Relaxed structures: P63/mmc Na3As(0001) on P63/mmc WSe2(0001)

3 cells of Na3As(0001) on 7 of WSe2(0001), with [1-100] along [5-4-10]; the film is strained by +0.6% and +0.6% in the plane and −0.1% along its normal. The learned potential PET-MAD placed the film on the substrate, for up to three pairs of terminations. DFT then relaxed up to 6 Å on each side of the interface, with the rest of the substrate held and the rest of the film rigid, and the same atoms of each slab alone.

The interface (15 As, 45 Na, 56 Se and 28 W atoms), relaxed in r2SCAN+rVV10:
144
Lattice="-1.6497 8.5719 0 -6.5986 -5.7146 0 0 0 60.48" pbc="T T F"
Se -6.592 -1.912 7.012
Se -3.293 -1.912 7.012
Se -4.942 0.946 7.012
Se -1.643 0.946 7.012
Se -6.592 3.803 7.012
Se -3.293 3.803 7.012
Se -1.643 6.66 7.012
W -6.595 -3.817 8.676
W -4.945 -0.959 8.676
W -1.646 -0.959 8.676
W -6.595 1.898 8.676
W -3.296 1.898 8.676
W -4.945 4.755 8.676
W -1.646 4.755 8.676
Se -6.595 -1.912 10.336
Se -3.296 -1.912 10.336
Se -4.945 0.945 10.336
Se -1.646 0.945 10.336
Se -6.595 3.803 10.336
Se -3.296 3.803 10.336
Se -1.646 6.66 10.336
Se -6.599 -3.81 13.652
Se -4.949 -0.952 13.652
Se -1.65 -0.952 13.652
Se -6.599 1.905 13.652
Se -3.299 1.905 13.652
Se -4.949 4.762 13.652
Se -1.65 4.762 13.652
W -6.599 -1.905 15.318
W -3.299 -1.905 15.318
W -4.949 0.952 15.318
W -1.65 0.952 15.318
W -6.599 3.81 15.318
W -3.299 3.81 15.318
W -1.65 6.667 15.318
Se -6.599 -3.81 16.984
Se -4.949 -0.952 16.984
Se -1.65 -0.952 16.984
Se -6.599 1.905 16.984
Se -3.299 1.905 16.984
Se -4.949 4.762 16.984
Se -1.65 4.762 16.984
Se -6.599 -1.905 20.194
Se -3.299 -1.905 20.194
Se -4.949 0.952 20.194
Se -1.65 0.952 20.194
Se -6.599 3.81 20.194
Se -3.299 3.81 20.194
Se -1.65 6.667 20.194
W -6.599 -3.81 21.86
W -4.949 -0.952 21.86
W -1.65 -0.952 21.86
W -6.599 1.905 21.86
W -3.299 1.905 21.86
W -4.949 4.762 21.86
W -1.65 4.762 21.86
Se -6.599 -1.905 23.526
Se -3.299 -1.905 23.526
Se -4.949 0.952 23.526
Se -1.65 0.952 23.526
Se -6.599 3.81 23.526
Se -3.299 3.81 23.526
Se -1.65 6.667 23.526
Se -6.629 -3.811 26.785
Se -4.972 -0.958 26.785
Se -1.676 -0.954 26.784
Se -6.628 1.903 26.774
Se -3.322 1.902 26.775
Se -4.975 4.765 26.775
Se -1.673 4.765 26.786
W -4.975 0.955 28.441
W -6.621 3.804 28.441
W -3.33 3.806 28.441
W -6.623 -1.907 28.455
W -3.317 -1.907 28.456
W -1.681 0.944 28.455
W -1.679 6.673 28.455
Se -6.632 -3.812 30.118
Se -4.971 -0.958 30.118
Se -1.675 -0.954 30.144
Se -6.622 1.899 30.115
Se -3.323 1.908 30.115
Se -4.979 4.761 30.116
Se -1.672 4.767 30.116
Na -4.482 0.633 32.677
Na -7.088 3.595 32.66
Na -3.264 4.418 32.67
Na -6.615 -1.873 33.5
Na -1.652 -0.911 33.77
As -3.872 -2.875 34.148
As -7.096 1.005 34.149
As -2.261 1.985 34.154
Na -4.96 2.894 34.919
Na -6.261 -4.516 35.589
Na -4.484 -0.239 35.6
Na -2.477 4.87 35.595
Na -3.782 -2.875 37.104
Na -7.151 1.09 37.104
Na -2.296 1.905 37.107
As -6.062 -4.72 38.604
Na -6.612 -1.863 38.604
Na -1.663 -0.91 38.604
As -4.412 0.042 38.604
Na -4.962 2.899 38.604
As -2.763 4.804 38.604
Na -3.862 -2.815 40.111
Na -7.162 0.994 40.111
Na -2.213 1.947 40.111
Na -6.062 -4.72 41.554
Na -4.412 0.042 41.554
Na -2.763 4.804 41.554
As -3.862 -2.815 43.062
Na -6.612 -1.863 43.062
Na -1.663 -0.91 43.062
As -7.162 0.994 43.062
As -2.213 1.947 43.062
Na -4.962 2.899 43.062
Na -6.062 -4.72 44.57
Na -4.412 0.042 44.57
Na -2.763 4.804 44.57
Na -3.862 -2.815 46.012
Na -7.162 0.994 46.012
Na -2.213 1.947 46.012
As -6.062 -4.72 47.52
Na -6.612 -1.863 47.52
Na -1.663 -0.91 47.52
As -4.412 0.042 47.52
Na -4.962 2.899 47.52
As -2.763 4.804 47.52
Na -3.859 -2.804 49.039
Na -7.158 1.006 49.039
Na -2.209 1.958 49.039
Na -6.057 -4.716 50.451
Na -4.407 0.046 50.451
Na -2.757 4.809 50.451
Na -6.61 -1.866 51.937
Na -1.661 -0.913 51.937
Na -4.96 2.896 51.937
As -3.86 -2.818 52.021
As -7.16 0.992 52.021
As -2.211 1.944 52.021
Na -6.064 -4.723 53.446
Na -4.415 0.039 53.446
Na -2.765 4.801 53.446

The strained slab of P63/mmc Na3As(0001) alone (15 As and 45 Na atoms), relaxed in r2SCAN+rVV10:
60
Lattice="-1.6497 8.5719 0 -6.5986 -5.7146 0 0 0 34.56" pbc="T T F"
Na -5.676 -4.888 6.902
Na -4.483 0.507 6.899
Na -3.133 4.554 6.905
Na -6.624 -1.855 8.045
Na -1.682 -0.904 8.229
As -3.885 -2.853 8.354
As -7.14 1.017 8.355
As -2.26 1.984 8.356
Na -4.979 2.906 8.998
Na -6.242 -4.572 9.858
Na -4.471 -0.175 9.857
Na -2.552 4.873 9.86
Na -3.817 -2.866 11.313
Na -7.151 1.072 11.316
Na -2.301 1.93 11.319
As -6.073 -4.721 12.818
Na -6.623 -1.863 12.818
Na -1.674 -0.911 12.818
As -4.424 0.042 12.818
Na -4.974 2.899 12.818
As -2.774 4.804 12.818
Na -3.874 -2.816 14.326
Na -7.173 0.994 14.326
Na -2.224 1.946 14.326
Na -6.073 -4.721 15.769
Na -4.424 0.042 15.769
Na -2.774 4.804 15.769
As -3.874 -2.816 17.276
Na -6.623 -1.863 17.276
Na -1.674 -0.911 17.276
As -7.173 0.994 17.276
As -2.224 1.946 17.276
Na -4.974 2.899 17.276
Na -6.073 -4.721 18.784
Na -4.424 0.042 18.784
Na -2.774 4.804 18.784
Na -3.874 -2.816 20.227
Na -7.173 0.994 20.227
Na -2.224 1.946 20.227
As -6.073 -4.721 21.735
Na -6.623 -1.863 21.735
Na -1.674 -0.911 21.735
As -4.424 0.042 21.735
Na -4.974 2.899 21.735
As -2.774 4.804 21.735
Na -3.871 -2.804 23.254
Na -7.17 1.006 23.254
Na -2.221 1.958 23.254
Na -6.068 -4.716 24.666
Na -4.419 0.046 24.666
Na -2.769 4.808 24.666
As -3.872 -2.818 26.236
Na -6.622 -1.866 26.152
Na -1.673 -0.914 26.152
As -7.171 0.991 26.236
As -2.222 1.944 26.236
Na -4.972 2.896 26.152
Na -6.076 -4.724 27.661
Na -4.426 0.038 27.661
Na -2.777 4.8 27.661
